Relaxed surfaces of KCl (Fm-3m)

Miller indices refer to the conventional cell with roughly a = 6.3 Å. A slab's termination, or an adsorbate's site, needn't be the most stable one. Unless it was free, the lattice is the bulk crystal's, which may come from another functional.

A (100) slab (5 Cl and 5 K atoms), relaxed in r2SCAN+rVV10:
10
Lattice="4.4083 0 0 0 4.4083 0 0 0 28.0286" pbc="T T F"
K 0 0 7.798
Cl 2.204 2.204 7.778
Cl 0 0 10.894
K 2.204 2.204 10.892
K 0 0 14.014
Cl 2.204 2.204 14.014
Cl 0 0 17.135
K 2.204 2.204 17.137
K 0 0 20.231
Cl 2.204 2.204 20.251

A (110) slab (14 Cl and 14 K atoms), relaxed in r2SCAN+rVV10:
28
Lattice="6.2343 0 0 0 8.8166 0 0 0 30.9891" pbc="T T F"
Cl 3.117 0.004 7.819
K 0 0.004 7.873
K 3.117 2.124 10.012
Cl 0 2.158 10.005
Cl 0 6.657 9.996
K 3.117 6.691 10.003
K 0 4.414 12.119
Cl 3.117 4.414 12.119
K 0 8.809 12.223
Cl 3.117 8.81 12.235
Cl 0 2.229 14.383
K 3.117 2.228 14.385
Cl 0 6.587 14.405
K 3.117 6.588 14.406
K 0 0.024 16.583
Cl 3.117 0.025 16.584
K 0 4.385 16.604
Cl 3.117 4.384 16.606
Cl 0 6.62 18.754
K 3.117 6.62 18.766
Cl 0 2.199 18.87
K 3.117 2.199 18.87
K 0 4.488 20.977
Cl 3.117 4.454 20.984
K 0 8.738 20.986
Cl 3.117 8.772 20.993
K 3.117 6.609 23.116
Cl 0 6.609 23.17

A (210) slab (11 Cl and 11 K atoms), relaxed in r2SCAN+rVV10:
22
Lattice="6.2343 0 0 -3.1171 6.9701 0 0 0 29.5003" pbc="T T F"
K 0 0.123 7.823
Cl 3.117 0.089 7.78
K 3.117 2.741 9.238
Cl 0 2.776 9.224
K 0 5.579 10.497
Cl 3.117 5.572 10.504
K 0 1.387 11.978
Cl 3.117 1.38 11.984
Cl 0 4.189 13.346
K 3.117 4.184 13.348
Cl 0 0 14.75
K 3.117 0 14.75
K 0 2.786 16.152
Cl 3.117 2.781 16.155
Cl 0 5.59 17.516
K 3.117 5.583 17.522
Cl 0 1.398 18.996
K 3.117 1.392 19.003
K 0 4.229 20.262
Cl 3.117 4.194 20.276
K 3.117 6.847 21.678
Cl 0 6.881 21.72
